Relaxed surfaces of LiTl3Ag2Mg2Hg2S10 (C222)

Miller indices refer to the conventional cell with roughly a = 29.2 Å, b = 5.8 Å, c = 5.8 Å. A slab's termination, or an adsorbate's site, needn't be the most stable one. Unless it was free, the lattice is the bulk crystal's, which may come from another functional.

A (100) slab (2 Ag, 2 Hg, 1 Li, 2 Mg, 10 S and 3 Tl atoms), relaxed in r2SCAN with the first 8 atoms held:
20
Lattice="5.8367 0 0 0 5.8489 0 0 0 27.4246" pbc="T T F"
S 4.354 1.393 11.545
S 1.483 4.456 11.545
Tl 2.918 2.924 13.003
Ag 0 0 13.059
S 1.504 1.427 14.52
S 4.332 4.422 14.52
Mg 2.918 0 15.923
Hg 0 2.924 15.972
Tl 2.918 2.924 6.568
Ag 0 0 8.336
S 1.652 1.593 8.661
S 4.184 4.256 8.661
Li 2.918 0 10.08
Tl 0 2.924 10.125
S 4.449 1.373 17.382
S 1.388 4.476 17.382
Hg 2.918 2.924 18.821
Mg 0 0 18.874
S 2.16 0.734 20.174
S 3.677 5.115 20.174

A (011) slab (10 Ag, 10 Hg, 5 Li, 10 Mg, 50 S and 15 Tl atoms), relaxed in r2SCAN:
100
Lattice="8.263 0 0 0 28.9712 0 0 0 22.8432" pbc="T T F"
S 4.272 18.829 6.773
S 4.31 13.189 6.897
S 4.132 1.328 7.12
S 8.197 7.408 7.069
S 0.012 24.579 7.059
S 8.256 1.483 7.317
S 4.24 7.286 7.338
S 0.011 13.08 7.261
S 0.132 18.889 7.313
S 4.094 24.469 7.342
Li 6.246 14.395 7.564
Mg 6.21 8.551 7.738
Tl 2.244 14.121 7.704
Mg 6.226 19.846 7.662
Ag 6.079 2.554 7.817
Hg 2.088 8.386 7.767
Hg 2.522 20.055 7.828
Ag 6.192 25.623 7.812
Tl 2.213 2.582 7.858
Tl 2.044 25.727 7.896
Ag 4.216 17.63 8.985
Ag 4.145 11.951 9.055
Hg 8.078 23.162 9.132
Li 4.181 0.09 9.206
Hg 8.168 6.03 9.179
S 6.209 16.041 9.302
Tl 0.116 17.394 9.335
S 6.059 21.638 9.285
Tl 8.178 0.063 9.42
S 6.117 4.516 9.367
S 2.07 4.578 9.378
Mg 4.121 5.948 9.366
S 2.139 10.318 9.438
S 6.126 10.309 9.357
Tl 8.252 11.709 9.41
S 2.243 15.99 9.429
Mg 4.127 23.148 9.385
S 6.102 27.568 9.36
S 2.057 21.807 9.487
S 2.127 27.68 9.463
S 4.108 1.5 11.279
S 4.067 13.186 11.336
S 4.018 18.825 11.326
Ag 2.061 3.031 11.422
Tl 6.193 2.995 11.422
S 4.022 7.371 11.393
Hg 6.193 8.735 11.422
Mg 2.061 8.879 11.422
Li 2.061 14.614 11.422
Tl 6.193 14.618 11.422
Hg 6.193 20.141 11.422
Mg 2.061 20.31 11.422
S 4.138 24.528 11.442
S 8.248 24.528 11.402
Ag 2.061 26.008 11.422
Tl 6.193 26.046 11.422
S 0.101 7.371 11.451
S 0.056 13.186 11.508
S 0.104 18.825 11.517
S 0.015 1.5 11.564
Tl 4.207 0.063 13.423
S 1.984 10.318 13.405
Tl 4.134 11.709 13.433
S 1.88 15.99 13.415
S 2.066 21.807 13.356
S 1.996 27.68 13.38
S 6.269 4.516 13.476
S 2.053 4.578 13.465
Mg 0.002 5.948 13.477
S 6.26 10.309 13.487
S 6.177 16.041 13.541
Tl 4.007 17.394 13.508
Mg 8.259 23.148 13.458
S 6.283 27.568 13.483
Li 8.205 0.09 13.637
S 6.327 21.638 13.559
Hg 4.218 6.03 13.665
Hg 4.308 23.162 13.712
Ag 8.241 11.951 13.789
Ag 8.169 17.63 13.858
Tl 2.079 25.727 14.947
Tl 1.91 2.582 14.985
Ag 6.307 2.554 15.027
Hg 1.601 20.055 15.016
Ag 6.194 25.623 15.031
Hg 2.035 8.386 15.077
Mg 6.176 8.551 15.105
Tl 1.879 14.121 15.14
Mg 6.16 19.846 15.181
Li 6.14 14.395 15.279
S 4.13 1.483 15.526
S 8.146 7.286 15.505
S 3.991 18.889 15.53
S 0.029 24.469 15.502
S 4.112 13.08 15.582
S 8.254 1.328 15.723
S 4.189 7.408 15.774
S 4.11 24.579 15.784
S 8.076 13.189 15.946
S 8.114 18.829 16.071

A (501) slab (10 Ag, 10 Hg, 5 Li, 10 Mg, 50 S and 15 Tl atoms), relaxed in r2SCAN:
100
Lattice="5.8367 0 0 0 41.1652 0 0 0 22.8123" pbc="T T F"
S 1.63 35.094 6.844
S 1.226 2.165 6.894
S 1.329 39.429 6.914
S 1.608 26.664 7.028
S 1.414 30.867 6.979
S 1.36 10.23 7.122
S 1.402 6.299 7.335
S 1.559 22.465 7.275
Hg 0.478 37.118 7.382
S 1.441 14.395 7.517
Ag 0.425 33.085 7.469
Mg 0.134 0.165 7.646
S 1.519 18.303 7.583
Tl 0.381 28.639 7.641
Li 0.093 8.327 7.656
Ag 0.494 24.648 7.732
Tl 0.208 4.18 7.845
Tl 0.312 12.212 8.011
Mg 0.25 16.403 8.103
Hg 0.358 20.468 8.058
Mg 2.829 35.11 8.937
Hg 2.821 39.107 8.903
Tl 2.921 30.969 9.017
S 4.274 33.121 8.998
Ag 2.5 2.112 9.076
Li 2.881 26.668 9.107
S 4.314 37.1 9.094
S 4.191 0.178 9.24
S 4.234 28.779 9.196
Ag 2.533 10.351 9.328
S 4.376 24.731 9.301
S 4.248 8.389 9.378
Tl 2.872 22.671 9.415
S 4.138 4.101 9.468
Tl 2.809 6.329 9.481
Mg 2.878 18.468 9.573
S 4.252 20.482 9.634
S 4.285 12.268 9.705
Hg 2.824 14.436 9.704
S 4.325 16.478 9.699
Hg 0.038 33 10.977
S 1.395 35.231 10.983
Mg 5.699 37.153 11.095
S 1.506 26.797 11.191
Ag 0.017 28.836 11.182
S 1.49 30.95 11.186
S 1.358 39.122 11.196
S 1.236 2.178 11.315
Tl 5.684 41.137 11.319
Li 5.606 4.155 11.406
Tl 5.828 24.738 11.406
S 1.236 6.133 11.498
Tl 5.684 8.338 11.493
S 1.358 10.354 11.617
S 1.49 18.525 11.626
Ag 0.017 20.64 11.63
S 1.506 22.678 11.621
Mg 5.699 12.323 11.717
S 1.395 14.244 11.829
Hg 0.038 16.476 11.835
S 4.325 32.998 13.113
Hg 2.824 35.04 13.108
S 4.285 37.207 13.107
S 4.252 28.994 13.179
Mg 2.878 31.007 13.24
Tl 2.809 1.982 13.331
S 4.138 4.209 13.345
Tl 2.872 26.804 13.397
S 4.248 41.087 13.434
S 4.376 24.745 13.511
Ag 2.533 39.125 13.484
S 4.191 8.132 13.573
S 4.234 20.697 13.616
Ag 2.5 6.199 13.736
S 4.314 12.376 13.718
Li 2.881 22.808 13.706
S 4.274 16.354 13.814
Tl 2.921 18.507 13.795
Hg 2.821 10.369 13.91
Mg 2.829 14.365 13.875
Mg 0.25 33.072 14.71
Hg 0.358 29.007 14.754
Tl 0.312 37.263 14.801
Tl 0.208 4.131 14.967
Ag 0.494 24.827 15.081
Mg 0.134 8.146 15.167
Tl 0.381 20.837 15.172
S 1.519 31.173 15.23
Li 0.093 41.149 15.157
Ag 0.425 16.391 15.343
S 1.441 35.08 15.295
Hg 0.478 12.357 15.431
S 1.402 2.011 15.478
S 1.559 27.011 15.537
S 1.36 39.245 15.691
S 1.414 18.608 15.833
S 1.608 22.812 15.785
S 1.226 6.145 15.918
S 1.329 10.047 15.898
S 1.63 14.382 15.968

A (401) slab (6 Ag, 6 Hg, 3 Li, 6 Mg, 30 S and 9 Tl atoms), relaxed in r2SCAN with the first 23 atoms held:
60
Lattice="5.8367 0 0 2.9183 18.6191 0 0 0 27.9192" pbc="T T F"
S 1.504 0.392 11.426
Ag 2.918 16.978 11.618
S 4.401 14.925 11.75
Tl 2.918 12.861 12.053
S 4.401 10.798 12.356
Ag 2.918 8.745 12.488
S 4.423 6.712 12.68
Hg 2.918 4.641 12.933
S 4.378 2.553 13.29
Mg 2.918 0.587 13.418
S 7.251 17.218 13.646
Tl 5.837 15.097 13.858
S 7.272 13 14.134
Li 5.837 11.024 14.328
S 1.436 9.048 14.523
Tl 5.837 6.951 14.798
S 1.414 4.83 15.01
Mg 5.837 2.842 15.239
S 1.459 0.876 15.367
Hg 2.918 17.407 15.724
S 4.423 15.336 15.977
Ag 2.918 13.303 16.169
S 4.401 11.25 16.301
S 1.205 0.204 7.367
S 4.486 14.535 7.612
S 4.421 10.385 8.062
Tl 3.319 16.595 8.051
Ag 3.355 12.586 8.43
S 4.428 6.198 8.695
S 4.369 2.343 8.949
Hg 3.318 8.383 8.957
Tl 2.905 0.29 9.175
Mg 3.139 4.343 9.359
Li 5.793 14.706 9.634
S 7.145 16.748 9.636
S 7.254 12.765 9.994
Tl 5.789 10.69 10.142
S 7.166 8.537 10.528
Mg 5.83 6.498 10.638
S 1.357 4.493 10.927
Hg 5.718 2.247 11.036
Tl 2.94 9.164 16.543
S 4.348 7.076 16.919
S 4.397 3.15 17.223
Ag 2.602 5.169 17.234
Hg 2.911 1.063 17.465
S 7.269 17.57 17.828
Mg 5.835 15.588 17.982
S 7.202 13.55 18.18
Tl 5.769 11.409 18.454
Li 5.98 7.126 18.677
S 7.19 9.246 18.662
Tl 6.259 3.382 18.895
Mg 3.273 17.829 19.309
S 1.535 5.426 19.495
S 1.54 1.256 19.665
Hg 3.32 13.841 19.697
Ag 2.938 10.388 19.947
S 4.532 15.952 20.007
S 4.588 11.866 20.679
